Relaxed surfaces of K3TbBr6 (P21/c)

Miller indices refer to the conventional cell with roughly a = 7.9 Å, b = 8.4 Å, c = 13.6 Å, beta = 123.9°. A slab's termination, or an adsorbate's site, needn't be the most stable one. Unless it was free, the lattice is the bulk crystal's, which may come from another functional.

A (010) slab (24 Br, 12 K and 4 Tb atoms), relaxed in r2SCAN+rVV10:
40
Lattice="7.5283 0 0 -0.397 11.0329 0 0 0 32.8816" pbc="T T F"
Br 4.612 9.9 7.954
Br 1.418 0.573 8.8
K 7.094 8.818 9.556
Br 4.738 2.569 9.705
K 3.659 5.475 10.148
Tb 3.369 11.015 10.106
Br 2.457 8.356 10.702
K 0.129 2.373 11.092
Br 6.183 6.429 11.81
Br 5.624 10.502 11.785
Br 2.544 0.673 12.639
Br 2.065 4.758 12.802
K 3.747 8.428 13.619
Br 6.3 2.969 13.926
Tb 7.322 5.554 14.241
K -0.002 0.062 14.499
Br 0.741 8.126 14.779
K 3.321 2.75 15.116
Br 4.981 6.2 15.635
Br 4.571 10.255 16.237
Br 1.005 4.738 16.644
Br 1.415 0.683 17.246
K 6.886 8.266 17.765
Br 4.703 2.61 18.102
K 3.564 5.578 18.383
Tb 3.756 0.038 18.641
Br 2.338 8.485 18.956
K 0.182 2.912 19.263
Br 5.631 10.274 20.08
Br 6.109 6.19 20.243
Br 2.618 0.913 21.072
Br 2.059 4.986 21.096
K 3.695 7.89 21.79
Br 6.42 2.839 22.18
K -0.304 10.992 22.734
Tb -0.197 5.499 22.776
Br 0.775 8.085 23.176
K 3.528 3.301 23.326
Br 4.983 6.09 24.081
Br 1.046 4.384 24.927

A (010) slab (24 Br, 12 K and 4 Tb atoms), relaxed in r2SCAN+rVV10:
40
Lattice="7.5283 0 0 -0.397 11.0329 0 0 0 31.5834" pbc="T T F"
Br 2.977 0.236 8.216
Br 2.2 5.195 8.376
Br 6.292 3.249 8.621
K 7.497 0.296 9.118
K 3.313 8.333 9.115
Br 0.081 8.146 9.519
Tb -0.107 5.402 9.803
K 3.466 2.685 10.136
Br 4.98 6.086 11.008
Br 4.77 10.273 11.339
Br 1.458 0.578 12.2
Br 1.002 4.714 12.169
K 6.975 8.401 12.86
Br 4.779 2.573 13.168
Tb 3.789 0 13.636
K 3.684 5.45 13.794
Br 2.469 8.408 14.038
K 0.182 2.549 14.547
Br 5.687 10.376 15.128
Br 6.204 6.365 15.516
Br 2.638 0.848 16.068
Br 2.121 4.86 16.456
K 3.748 8.065 17.036
Br 6.431 2.892 17.546
K -0.279 10.967 17.789
Tb -0.174 5.516 17.947
Br 0.817 8.09 18.415
K 3.409 2.885 18.723
Br 5.023 6.094 19.383
Br 4.567 10.23 19.414
Br 1.204 4.756 20.244
Br 1.414 0.569 20.576
K 7.032 8.202 21.447
Tb 3.459 10.918 21.781
Br 4.044 2.63 22.065
K 7.275 2.816 22.468
K 3.534 5.812 22.465
Br 2.329 8.766 22.963
Br 5.766 10.711 23.207
Br 6.543 5.752 23.367

A (10-1) slab (24 Br, 12 K and 4 Tb atoms), relaxed in r2SCAN+rVV10:
40
Lattice="8.3362 0 0 0 11.0401 0 0 0 31.4489" pbc="T T F"
Br 2.802 10.025 7.924
Br 6.699 10.459 9
Br 4.471 2.572 9.281
K 4.168 5.609 9.944
K 0.792 8.748 10.03
Tb 4.206 10.939 10.061
K 7.518 2.339 10.481
Br 1.322 4.849 11.314
Br 3.795 8.398 11.262
Br 1.784 0.665 11.425
Br 5.532 0.547 12.541
Br 5.964 4.687 12.453
Br 7.869 8.149 12.862
K 3.429 2.807 13.492
Tb 8.327 5.531 13.713
K 8.296 0.046 13.994
K 4.949 8.503 14.237
Br 2.451 6.34 14.815
Br 0.456 3.028 14.853
Br 2.694 10.476 15.459
Br 6.862 6.219 15.99
Br 4.625 2.627 16.596
Br 6.619 10.355 16.634
K 0.781 8.192 17.212
K 4.128 5.609 17.455
Tb 4.159 0.124 17.736
K 7.598 2.848 17.957
Br 3.701 8.547 18.587
Br 1.364 5.109 18.908
Br 1.796 0.969 18.996
Br 5.952 4.991 20.024
Br 5.49 0.806 20.135
Br 7.963 8.298 20.187
K 3.35 3.316 20.968
Tb 0.038 5.757 21.388
K 4.96 7.948 21.419
K 0 0.046 21.505
Br 0.303 3.083 22.168
Br 2.531 6.237 22.449
Br 6.97 6.671 23.525

A (10-2) slab (24 Br, 12 K and 4 Tb atoms), relaxed in r2SCAN+rVV10 with the first 14 atoms held:
40
Lattice="8.3362 0 0 0 13.5844 0 0 0 27.7887" pbc="T T F"
K 3.388 6.483 12.149
K 0.78 13.275 12.149
Br 5.583 4.077 12.351
Br 6.921 10.869 12.351
Br 3.725 0.654 13.129
Br 0.443 7.446 13.129
K 0 4.392 13.894
K 4.168 11.184 13.894
Br 7.893 1.338 14.66
Br 4.612 8.131 14.66
Br 2.753 4.708 15.438
Br 1.415 11.5 15.438
K 4.948 2.301 15.64
K 7.556 9.094 15.64
K 0.068 0.198 7.906
Br 4.759 3.613 8.517
Br 7.985 10.727 8.575
Br 2.835 0.152 9.341
Br 1.454 7.118 9.381
K 4.973 11.195 9.744
K 7.402 4.984 9.772
Br 5.867 7.833 10.232
Br 6.556 0.702 10.361
Tb 4.182 2.185 10.786
Tb 0.015 8.988 10.791
Br 1.703 3.447 11.231
Br 2.382 10.366 11.433
Br 6.551 5.211 16.356
Br 5.871 12.129 16.558
Tb 4.183 6.589 16.997
Tb 0.014 13.392 17.003
Br 2.388 1.29 17.427
Br 1.699 7.743 17.556
K 0.805 4.381 18.044
K 3.234 10.592 18.017
Br 7.003 1.84 18.448
Br 5.622 8.459 18.408
Br 3.817 4.849 19.214
Br 0.591 11.963 19.272
K 4.236 1.794 19.883

A (11-1) slab (24 Br, 12 K and 4 Tb atoms), relaxed in r2SCAN+rVV10 with the first 10 atoms held:
40
Lattice="11.0401 0 0 0.2707 11.2292 0 0 0 26.4588" pbc="T T F"
Br 2.966 0.377 11.516
K 2.978 8.516 12.488
K 2.948 3.297 12.926
Br 6.646 10.226 12.921
Br 0.863 6.106 13.094
Br 10.719 10.163 13.365
K 8.363 1.743 13.533
Br 4.936 6.043 13.538
K 8.603 7.754 13.971
Br 8.344 4.664 14.942
Br 9.99 5.201 7.869
Br 5.128 1.314 8.008
K 8.554 8.094 8.494
K 8.016 2.847 8.739
Br 5.259 8.712 9.531
Br 8.502 11.021 9.611
Br 0.724 8.133 9.736
Br 2.516 4.475 9.846
K 0.196 0.009 10.318
Tb 5.508 0.091 10.416
K 5.367 5.652 10.443
Tb 11.082 5.52 10.458
Br 8.425 6.304 11.116
Br 10.318 2.917 11.204
Br 6.144 2.679 11.39
Br 5.167 2.362 15.069
Br 0.993 2.124 15.254
Br 3.157 9.966 15.343
Tb 5.803 4.949 16.043
K 6.215 10.618 16.016
Tb 0.499 10.75 16.001
K 11.115 5.031 16.141
Br 8.795 0.566 16.613
Br 10.857 8.137 16.723
Br 3.08 5.249 16.848
Br 6.323 7.558 16.928
K 3.295 2.194 17.719
K 3.027 8.176 17.965
Br 6.183 3.727 18.451
Br 1.592 11.069 18.59

A (001) slab (12 Br, 6 K and 2 Tb atoms), relaxed in r2SCAN+rVV10 with the first 6 atoms held:
20
Lattice="7.5283 0 0 0 8.3362 0 0 0 26.5092" pbc="T T F"
Br 1.401 2.409 11.308
Br 6.765 7.893 13.086
K 3.765 0.78 13.213
K 0.595 4.948 13.296
Br 5.123 3.725 13.423
Br 2.959 6.577 15.201
Br 0.962 0.534 7.838
K 3.874 7.718 8.196
Br 6.345 6.073 9.536
Br 5.23 1.468 10.042
Tb 0.085 0.095 10.421
K 3.959 4.231 10.556
Br 2.394 6.913 11.058
Br 1.966 2.745 15.451
K 0.4 0.063 15.953
Tb 4.274 4.264 16.088
Br 6.658 5.636 16.467
Br 5.543 1.905 16.973
K 0.486 3.55 18.313
Br 3.397 4.702 18.671

A (11-3) slab (36 Br, 18 K and 6 Tb atoms), relaxed in r2SCAN+rVV10 with the first 22 atoms held:
60
Lattice="11.2325 0 0 0.875 15.9143 0 0 0 28.4413" pbc="T T F"
Br 1.544 5.522 12.066
Br 5.518 14.419 12.502
Br 1.08 1.652 12.831
Br 5.738 6.89 12.914
Br 9.21 4.069 13.135
Br 11.259 9.614 13.068
K 8.834 7.44 13.736
K 2.819 7.816 13.981
Br 3.617 10.976 14.145
Tb 0.571 4.027 14.221
K 6.187 4.027 14.221
Tb 1.008 11.984 14.221
K 6.624 11.984 14.221
Br 9.631 12.991 14.296
K 9.554 0.237 14.46
K 3.54 0.613 14.706
Br 3.164 3.984 15.307
Br 1.99 14.353 15.373
Br 6.635 1.163 15.527
Br 11.294 6.401 15.611
Br 7.731 9.549 15.939
Br 10.829 2.531 16.376
Br 6.011 9.7 8.17
Br 6.481 1.732 8.342
Br 7.088 13.562 8.968
Br 5.056 5.744 9.097
Br 3.041 0.194 9.278
K 3.072 3.419 9.988
K 7.486 3.977 10.32
Br 8.641 7.004 10.254
K 11.662 8.024 10.278
Tb 5.97 8.068 10.308
K 0.987 15.805 10.348
Tb 6.547 15.901 10.29
K 4.589 11.981 10.379
Br 3.358 9.003 10.834
K 9.273 12.538 11.082
Br 9.204 15.887 11.376
Br 1.319 12.909 11.557
Br 7.199 10.206 11.748
Br 5.152 2.233 11.962
Br 7.222 5.82 16.479
Br 6.05 13.762 16.693
Br 0.697 11.058 16.884
Br 4.045 8.081 17.065
K 3.975 11.43 17.359
Br 9.891 14.964 17.607
K 4.888 4.076 18.121
K 1.029 8.162 18.094
K 8.659 11.987 18.062
Tb 7.279 15.9 18.133
K 0.711 0.029 18.163
Br 3.732 1.049 18.187
Tb 6.702 8.066 18.151
K 9.302 4.634 18.453
Br 9.333 7.859 19.164
Br 7.317 2.309 19.344
Br 6.161 10.405 19.473
Br 5.892 6.321 20.1
Br 7.238 14.267 20.271

A (011) slab (24 Br, 12 K and 4 Tb atoms), relaxed in r2SCAN+rVV10 with the first 16 atoms held:
40
Lattice="7.5283 0 0 -0.397 13.8282 0 0 0 28.8623" pbc="T T F"
K 6.934 13.703 12.121
Br 6.368 7.093 12.313
Br 2.562 4.613 12.538
Br 6.091 2.852 12.623
Br 2.803 0.714 13.021
K 3.368 7.73 13.365
Br 1.004 10.231 13.517
K 0 5.025 14.431
K 3.566 11.94 14.431
Br 6.128 13.648 15.345
K 4.16 2.321 15.497
Br 4.726 9.337 15.842
Br 1.438 7.199 16.239
Br 4.966 5.438 16.325
Br 1.16 2.958 16.549
K 0.198 10.176 16.741
K 6.566 1.512 7.825
Br 6.044 8.597 8.759
Br 4.928 3.974 9.002
K 3.601 10.718 9.242
Br 1.401 2.275 9.609
Br 0.597 11.794 9.746
Br 4.769 0.14 9.872
K 0.213 5.298 10.129
Br 2.117 8.042 10.322
Tb 3.765 2.51 11.102
Tb -0.195 9.427 11.059
Br 5.056 10.753 12.007
Br 2.154 13.198 16.867
Tb 0.226 0.594 17.756
Tb 3.79 7.622 17.835
K -0.094 5.23 18.434
Br 5.475 2.017 18.597
Br 6.506 12.13 19.027
Br 2.443 9.686 19.079
Br 6.1 7.968 19.259
K 3.438 12.619 19.654
Br 2.71 5.902 19.802
Br 1.54 1.221 20.209
K 3.77 3.275 20.843

A (100) slab (24 Br, 12 K and 4 Tb atoms), relaxed in r2SCAN+rVV10 with the first 14 atoms held:
40
Lattice="8.3362 0 0 0 13.137 0 0 0 28.2051" pbc="T T F"
Br 2.409 4.555 12.392
Br 1.76 11.123 12.392
K 7.556 0.093 12.794
K 4.948 6.662 12.794
Br 6.921 3.803 13.245
Br 5.583 10.372 13.245
K 4.168 2.482 14.103
K 0 9.05 14.103
Br 1.415 1.16 14.96
Br 2.753 7.729 14.96
K 0.78 4.87 15.411
K 3.388 11.439 15.411
Br 5.928 0.409 15.813
Br 6.577 6.977 15.813
K 4.279 6.538 8.076
Br 1.507 5.056 8.554
Br 2.732 11.927 8.673
K 3.302 2.17 9.237
Br 6.51 11.277 9.422
Br 5.864 4.337 9.525
K 0.718 9.562 9.702
Br 0.364 1.751 10.322
Br 3.653 8.425 10.395
Tb 0.015 4.41 10.886
Tb 4.211 11.155 10.89
Br 7.864 7.157 11.437
Br 4.589 0.657 11.666
Br 0.421 10.875 16.54
Br 3.696 4.375 16.769
Tb 0.043 0.378 17.315
Tb 4.183 7.122 17.319
Br 7.821 3.107 17.81
Br 4.533 9.781 17.883
K 4.886 1.97 18.504
Br 1.696 7.195 18.68
Br 2.342 0.255 18.783
K 7.47 9.362 18.968
Br 6.9 12.742 19.532
Br 5.675 6.476 19.651
K 0.111 4.995 20.129

A (11-2) slab (36 Br, 18 K and 6 Tb atoms), relaxed in r2SCAN+rVV10 with the first 32 atoms held:
60
Lattice="11.2325 0 0 -5.3118 12.5028 0 0 0 31.7728" pbc="T T F"
Tb -0.133 4.937 12.303
K 5.483 4.937 12.303
Br 8.49 5.872 12.686
Br 0.814 10.676 12.71
Br 6.59 2.089 13.182
Br 3.023 0.377 13.748
K -1.944 8.825 13.822
Br 0.849 6.833 14.132
K 3.274 9.107 14.171
Br -0.448 3.127 14.413
K 0 0 14.768
Tb 5.616 0 14.768
Br 6.369 9.375 15.122
K 2.647 3.396 15.364
Br 5.072 5.67 15.403
K 7.865 3.678 15.714
Br 2.898 12.126 15.787
Br -0.669 10.413 16.353
Br 5.107 1.827 16.825
Br -2.569 6.631 16.849
K 0.437 7.566 17.233
Tb 6.054 7.566 17.233
Br 1.08 0.801 17.641
Br 3.444 8.5 17.617
Br 1.544 4.718 18.112
Br 9.21 3.005 18.679
K 4.242 11.454 18.752
Br 7.036 9.461 19.063
K -1.772 11.735 19.102
Br 5.738 5.756 19.343
Tb 0.571 2.628 19.698
K 6.187 2.628 19.698
Br 5.863 7.635 7.998
Br -4.836 11.84 8.161
Br 2.841 10.064 8.929
K 2.955 6.684 9.115
K 8.395 6.355 9.461
Br 4.882 1.076 9.579
K -0.298 10.442 9.645
Tb 5.521 9.831 9.749
Br -1.156 3.289 10.3
Br 0.104 7.05 10.37
K 7.88 0.671 10.518
K 1.861 0.97 10.623
Br -3.107 9.428 10.77
Br 4.611 7.814 11.583
Br 2.464 4.079 11.731
Br 5.065 11.651 11.857
K -2.275 6.004 20.07
Br 1.394 12.086 20.126
Br 0.135 8.06 20.388
Br 3.177 2.322 20.665
K 2.773 6.028 20.763
Br 10.822 0.536 21.251
Br 3.619 9.126 21.464
Br 0.018 4.45 21.717
Tb 1.037 10.124 22.002
K 6.482 10.27 22.317
Br -1.629 10.839 22.257
Br 1.565 10.295 24.574

A (21-2) slab (48 Br, 24 K and 8 Tb atoms), relaxed in r2SCAN+rVV10 with the first 47 atoms held:
80
Lattice="11.0401 0 0 0.2707 18.2914 0 0 0 32.2999" pbc="T T F"
Br 8.344 3.065 12.125
K 8.603 6.304 12.143
Br 10.719 8.784 12.302
Br 8.893 16.877 12.332
K 3.219 13.073 13.216
K 0.271 3.095 13.268
Tb 5.791 3.095 13.268
K 8.634 11.408 13.319
Br 2.96 7.603 14.204
Br 1.134 15.697 14.234
Br 3.237 3.124 14.411
K 3.249 18.176 14.392
Br 5.207 15.501 14.638
Br 6.518 5.331 14.784
Br 10.591 5.763 14.905
Tb 0.406 8.441 14.982
K 5.926 8.441 14.982
Br 1.261 11.118 15.06
Br 5.334 11.551 15.18
Br 6.646 1.381 15.327
Br 8.615 13.758 15.553
K 8.874 16.997 15.572
Br 10.719 1.185 15.731
Br 8.893 9.279 15.761
K 3.219 5.474 16.645
K 8.634 3.809 16.748
K 0.541 13.787 16.697
Tb 6.061 13.787 16.697
Br 2.96 0.005 17.633
Br 1.134 8.098 17.662
K 3.249 10.578 17.821
Br 3.508 13.817 17.84
Br 5.207 7.902 18.066
Br 6.789 16.024 18.213
Br 10.862 16.456 18.333
Tb 0.406 0.843 18.411
K 5.926 0.843 18.411
Br 1.261 3.52 18.489
Br 5.334 3.953 18.609
Br 6.916 12.074 18.756
Br 8.615 6.16 18.982
K 8.874 9.399 19.001
Br 8.893 1.68 19.189
Br 10.989 11.878 19.16
K 0.541 6.189 20.125
Tb 6.061 6.189 20.125
K 3.489 16.167 20.074
Br 5.513 12.748 7.929
Br 4.933 8.645 8.316
Br 10.41 16.307 8.909
Br 8.594 10.557 9.014
K 8.431 13.753 9.011
Tb 5.883 10.758 9.747
K 0.592 10.772 9.785
K 8.85 0.744 10.062
Br 2.929 15.208 10.716
K 3.801 7.547 11.109
Br 3.384 10.731 11.108
Br 5.215 4.777 11.157
Br 10.654 13.294 11.499
Tb 0.425 16.004 11.512
Br 0.865 0.432 11.556
Br 6.496 12.921 11.561
K 5.871 16.028 11.577
Br 5.107 0.848 11.77
Br 6.692 8.958 11.923
K 9.231 14.431 20.133
Br 3.363 11.112 20.931
Br 1.483 0.527 21.005
K 3.485 3.084 21.144
Br 3.395 6.26 21.135
Br 6.652 8.426 21.691
Br 11.145 8.995 21.678
Br 1.28 14.476 21.687
K 6.292 11.54 21.899
Tb 0.767 11.753 21.914
Br 6.467 4.338 22.112
Br 9.181 12.428 22.657
K 3.176 8.729 23.069
Br 1.816 11.311 24.398

A (012) slab (36 Br, 18 K and 6 Tb atoms), relaxed in r2SCAN+rVV10 with the first 37 atoms held:
60
Lattice="7.5283 0 0 -0.397 19.9924 0 0 0 32.1612" pbc="T T F"
Br 2.525 9.324 12.241
Br 5.123 5.399 12.38
K 0.397 0.863 12.485
Tb 0.198 10.86 12.485
Br 2.803 16.32 12.589
Br 5.4 12.395 12.728
K 0.595 6.489 12.95
Br 1.835 3.515 13.467
Br 5.363 1.882 14.133
Br 6.765 9.06 14.4
K 4.16 18.66 14.389
Br 1.401 12.42 14.491
Tb 4.161 4.339 14.785
K 3.963 14.335 14.785
Br 6.525 16.251 15.079
K 3.765 10.011 15.18
Br 1.16 19.611 15.17
Br 2.959 6.796 15.437
Br 6.488 5.164 16.103
K 0.199 2.19 16.62
Br 2.525 16.276 16.842
Br 5.123 12.351 16.981
K 0.397 7.815 17.085
Tb 0.198 17.811 17.085
Br 3.2 3.28 17.189
Br 5.4 19.347 17.329
K 0.595 13.441 17.55
Br 1.835 10.467 18.067
Br 5.363 8.834 18.733
K 4.557 5.62 18.99
Br 6.765 16.012 19
Br 1.401 19.372 19.092
K 4.36 1.295 19.385
Tb 4.161 11.291 19.385
Br 6.922 3.21 19.679
Br 1.557 6.57 19.77
K 3.765 16.963 19.781
Br 4.391 18.016 7.517
K -0.201 13.176 8.384
K -0.23 18.833 8.426
Br 1.174 16.049 8.856
Br 4.833 14.633 9.591
Br 6.839 10.033 9.915
Tb 3.52 17.133 9.987
K 3.948 11.281 10.212
Br 2.168 19.551 10.414
Br 1.437 12.909 10.944
Br 5.809 18.27 11.266
K -0.297 15.376 12.045
Br 2.939 13.748 19.866
Br 6.447 12.095 20.693
K 0.29 9.312 20.792
Br 3.104 3.361 21.298
Tb 0.695 4.666 21.669
Br 3.018 10.46 21.846
Br 5.967 6.353 22.075
Br 7.367 2.912 23.635
K 4.166 8.361 23.619
Br 1.972 6.141 23.808
K 4.462 4.05 23.97

A (110) slab (36 Br, 18 K and 6 Tb atoms), relaxed in r2SCAN+rVV10 with the first 23 atoms held:
60
Lattice="11.2325 0 0 4.7796 12.2367 0 0 0 30.6482" pbc="T T F"
Br 8.663 2.249 12.818
K 9.288 5.988 12.793
K 3.274 5.873 13.227
Br 12.046 7.98 13.626
Br 10.518 11.958 13.589
Tb 6.054 2.494 13.798
K 11.67 2.494 13.798
Br 6.369 5.266 14.007
Br 4.841 9.244 13.97
K 13.613 11.351 14.369
Br 3.444 2.738 14.778
K 7.599 11.235 14.803
Br 10.563 4.888 15.572
Br 8.944 8.448 16.017
Br 11.259 0.429 16.224
K 5.921 7.404 16.317
Tb 11.537 7.404 16.317
Br 7.036 2.142 16.409
Br 2.898 6.359 16.617
Br 12.511 9.919 17.062
K 4.242 3.572 17.831
Br 8.397 12.069 17.855
K 9.46 3.457 18.264
Br 2.568 4.223 7.82
Br 10.708 2.135 8.343
K 8.645 8.941 8.291
Br 11.468 7.428 8.458
Br 5.874 10.433 8.582
Br 10.179 11.705 8.756
Tb 11.329 4.731 8.933
K 5.369 5.184 9.025
K 2.667 1.11 9.193
Br 8.567 5.117 9.422
K 7.831 1.414 9.754
Br 4.018 7.469 10.558
K 11.115 9.774 11.108
Br 14.033 11.069 11.115
Br 5.051 2.863 11.178
Tb 5.306 9.839 11.235
Br 12.065 4.619 11.509
Br 7.931 8.722 11.505
Br 1.584 0.093 12.036
Br 7.067 5.553 18.548
Br 5.531 9.525 18.643
K 6.558 0.033 18.791
Tb 1.032 0.08 18.889
Br 1.32 2.891 18.99
Br 10.985 6.844 19.049
Br 9.591 0.385 19.738
K 13.818 8.846 19.786
K 8.576 9.301 20.066
Br 5.539 2.504 20.893
Br 3.827 5.914 20.901
Tb 6.485 5.129 21.119
K 12.041 4.871 21.374
Br 11.413 10.343 21.354
Br 6.764 11.941 21.404
Br 8.94 3.884 21.751
K 7.897 0.791 22.398
Br 7.231 7.335 22.441

A (11-3) slab (36 Br, 18 K and 6 Tb atoms), relaxed in r2SCAN+rVV10 with the first 22 atoms held:
60
Lattice="11.2325 0 0 0.875 15.9143 0 0 0 27.617" pbc="T T F"
Br 7.731 9.549 11.653
Br 10.829 2.531 12.09
Br 7.267 5.679 12.418
Br 0.693 10.917 12.502
Br 4.164 8.096 12.723
Br 6.213 13.641 12.656
K 3.788 11.467 13.323
K 9.006 11.843 13.569
Br 9.804 15.003 13.733
K 0.704 0.096 13.809
Tb 6.32 0.096 13.809
K 1.141 8.053 13.809
Tb 6.757 8.053 13.809
Br 3.71 1.104 13.884
K 4.508 4.263 14.048
K 9.726 4.639 14.294
Br 9.351 8.011 14.894
Br 7.302 2.465 14.961
Br 1.589 5.189 15.115
Br 6.248 10.428 15.199
Br 2.685 13.575 15.527
Br 5.784 6.558 15.964
Br 1.367 5.629 7.815
Br 1.074 1.543 8.595
Br 6.008 7.61 8.625
Br 11.3 9.639 8.671
Br 9.172 3.971 8.955
K 6.636 10.767 9.009
K 6.082 4.501 9.628
K 9.069 7.254 9.574
K 2.893 7.804 9.605
Br 3.489 11.195 9.679
Br 9.547 13.014 9.702
Tb 0.606 3.971 9.832
Tb 0.81 11.886 10.025
K 9.49 0.391 10.125
K 3.407 0.574 10.644
Br 1.777 14.353 10.943
Br 3.231 3.915 10.961
Br 6.537 1.281 11.231
Br 11.42 6.273 11.463
Br 2.095 9.833 16.154
Br 6.977 14.825 16.386
Br 0.506 1.753 16.674
Br 10.283 12.191 16.656
K 10.107 15.532 16.973
K 4.024 15.715 17.492
Tb 1.472 4.22 17.592
Tb 1.676 12.136 17.785
Br 3.967 3.093 17.915
Br 10.026 4.911 17.938
K 10.622 8.302 18.012
K 4.445 8.852 18.043
K 7.433 11.606 17.989
K 6.878 5.34 18.608
Br 4.343 12.135 18.662
Br 2.215 6.467 18.946
Br 7.506 8.496 18.992
Br 1.209 14.563 19.022
Br 0.915 10.477 19.802

A (011) slab (24 Br, 12 K and 4 Tb atoms), relaxed in r2SCAN+rVV10 with the first 14 atoms held:
40
Lattice="7.5283 0 0 -0.397 13.8282 0 0 0 28.7108" pbc="T T F"
K 3.368 12.755 12.3
Br 1.401 1.428 12.451
K 3.963 3.137 13.365
K 0 10.051 13.365
Br 6.525 4.845 14.28
K 4.16 7.347 14.431
Br 5.123 0.534 14.776
Br 1.438 12.225 15.174
Br 4.966 10.464 15.259
Br 1.16 7.983 15.484
K 0.595 1.373 15.676
Br 2.525 4.282 15.951
Tb 0.198 5.65 16.691
Tb 3.764 12.564 16.691
Br 4.601 9.858 8.279
Br 5.516 5.982 8.43
Br 1.666 6.946 8.518
Br 0.421 2.716 8.585
K 3.434 3.702 8.685
K 0.265 9.856 9.093
Br 1.732 12.975 9.16
Tb 3.941 7.758 9.85
Tb 0.1 0.572 10.259
Br 5.073 1.655 10.729
K -0.031 5.169 10.876
Br 6.241 11.999 11.184
Br 3.139 5.569 11.648
Br 6.129 7.951 11.637
Br 2.573 9.522 11.629
Br 5.389 6.964 17.528
K 7.235 9.878 17.656
Br 6.901 3.326 18.002
Br 6.154 13.024 18.016
Br 2.874 0.785 18.175
Br 2.756 10.763 18.59
K 3.858 3.936 18.686
Br 1.6 6.384 19.05
K 4.061 8.372 20.117
K 0.762 12.638 20.259
Br 6.702 9.964 20.828

A (11-1) slab (24 Br, 12 K and 4 Tb atoms), relaxed in r2SCAN+rVV10 with the first 14 atoms held:
40
Lattice="11.0401 0 0 0.2707 11.2292 0 0 0 27.3479" pbc="T T F"
Br 6.518 7.633 11.642
Br 10.591 8.082 11.625
Br 3.237 5.418 11.961
K 2.978 2.328 12.932
Br 6.646 4.038 13.365
K 3.219 8.338 13.371
Br 1.134 11.147 13.538
Br 10.719 3.975 13.81
K 8.634 6.784 13.977
Br 5.207 11.084 13.983
K 8.603 1.565 14.416
Br 8.615 9.704 15.387
Br 1.261 7.04 15.723
Br 5.334 7.489 15.706
Br 6.666 10.354 7.767
Br 10.755 10.347 8.204
K 8.225 1.567 8.392
K 8.518 8.216 8.976
Br 8.151 4.907 9.47
Br 5.036 2.653 9.929
Br 0.997 2.045 10.26
Br 2.9 9.51 10.423
K 5.759 10.749 10.663
K 0.209 5.046 10.813
Tb 0.43 10.686 10.828
Tb 5.817 5.007 11.037
Br 8.551 0.359 11.41
Br 3.03 3.534 15.938
Tb 6.035 10.115 16.31
Tb 0.382 4.436 16.52
K 0.603 10.075 16.535
K 6.094 4.373 16.685
Br 8.953 5.612 16.925
Br 10.585 1.848 17.087
Br 6.545 1.24 17.419
Br 3.701 10.215 17.878
K 3.334 6.906 18.372
K 3.356 2.326 18.956
Br 1.098 4.775 19.144
Br 5.187 4.768 19.581

A (10-1) slab (24 Br, 12 K and 4 Tb atoms), relaxed in r2SCAN+rVV10 with the first 16 atoms held:
40
Lattice="8.3362 0 0 0 11.0401 0 0 0 29.765" pbc="T T F"
Br 7.893 8.344 11.948
K 3.388 2.978 12.706
K 0 0.271 13.002
Tb 0 5.791 13.002
K 4.948 8.603 13.297
Br 0.443 3.237 14.056
Br 2.409 6.646 14.174
Br 2.753 10.719 14.461
Br 6.921 6.518 15.303
Br 6.577 10.591 15.591
Br 4.612 2.96 15.709
K 0.78 8.634 16.468
Tb 4.168 0.406 16.763
K 4.168 5.926 16.763
K 7.556 3.219 17.059
Br 3.725 8.893 17.817
Br 7.223 5.673 7.61
Br 4.426 2.573 8.187
Br 6.758 10.613 8.366
K 0.375 8.034 8.905
K 4.438 5.676 8.974
K 7.728 2.986 9.158
Tb 4.365 0.209 9.516
Br 3.54 8.633 9.846
Br 1.799 0.957 10.408
Br 1.544 5.099 10.743
Br 5.974 4.905 11.766
Br 5.486 0.757 11.89
Br 1.318 5.44 17.875
Br 1.806 1.291 17.999
Br 5.712 1.097 19.022
Br 5.967 5.24 19.357
Br 7.708 8.603 19.919
Tb 0.197 5.987 20.249
K 3.559 3.21 20.607
K 0.27 0.521 20.791
K 4.543 9.203 20.86
Br 2.59 6.623 21.399
Br 0.258 3.624 21.578
Br 3.055 0.524 22.155

A (110) slab (36 Br, 18 K and 6 Tb atoms), relaxed in r2SCAN+rVV10 with the first 27 atoms held:
60
Lattice="11.2325 0 0 4.7796 12.2367 0 0 0 31.3251" pbc="T T F"
Br 10.563 4.888 12.818
Br 8.944 8.448 13.262
Br 11.259 0.429 13.47
K 5.921 7.404 13.562
Tb 11.537 7.404 13.562
Br 7.036 2.142 13.655
Br 2.898 6.359 13.862
Br 12.511 9.919 14.307
K 4.242 3.572 15.076
Br 8.397 12.069 15.101
K 9.46 3.457 15.51
Br 7 5.563 15.909
Br 5.472 9.541 15.872
Tb 1.008 0.077 16.081
K 6.624 0.077 16.081
Br 1.323 2.849 16.29
Br 11.028 6.828 16.253
K 8.568 8.934 16.652
Br 9.631 0.321 17.062
K 13.786 8.819 17.086
Br 5.518 2.472 17.855
Br 3.898 6.032 18.3
Br 10.993 10.249 18.508
Tb 6.491 4.987 18.6
K 12.107 4.987 18.6
Br 6.77 11.962 18.692
Br 9.084 3.942 18.9
Br 4.716 7.45 7.593
K 11.085 9.672 8.25
Br 14.083 10.861 8.365
Br 11.828 5.025 8.691
Tb 5.346 9.754 8.824
Br 1.605 0.064 9.029
Br 8.033 8.938 9.175
Br 8.512 2.442 9.901
K 9.191 5.989 10.058
K 3.087 6.139 10.199
Br 10.472 12.14 10.416
K 11.647 2.592 10.663
Br 6.136 5.293 11.047
Br 11.992 8.262 10.952
Tb 6.108 2.528 11.167
Br 4.737 9.294 11.413
K 13.498 11.42 11.587
Br 3.435 2.709 11.879
K 7.677 11.317 11.936
Br 7.555 7.476 19.331
K 10.467 1.229 20.115
Br 14.437 9.64 20.289
K 4.366 1.387 20.702
Tb 11.785 10.037 21.048
Br 1.708 3.193 21.089
K 6.285 9.803 21.126
Br 6.065 4.238 21.24
Br 11.589 7.286 21.449
Br 7.609 0.397 21.634
K 3.451 6.088 21.752
Br 9.29 10.416 22.146
K 8.408 6.416 22.28
Br 5.727 7.684 23.284
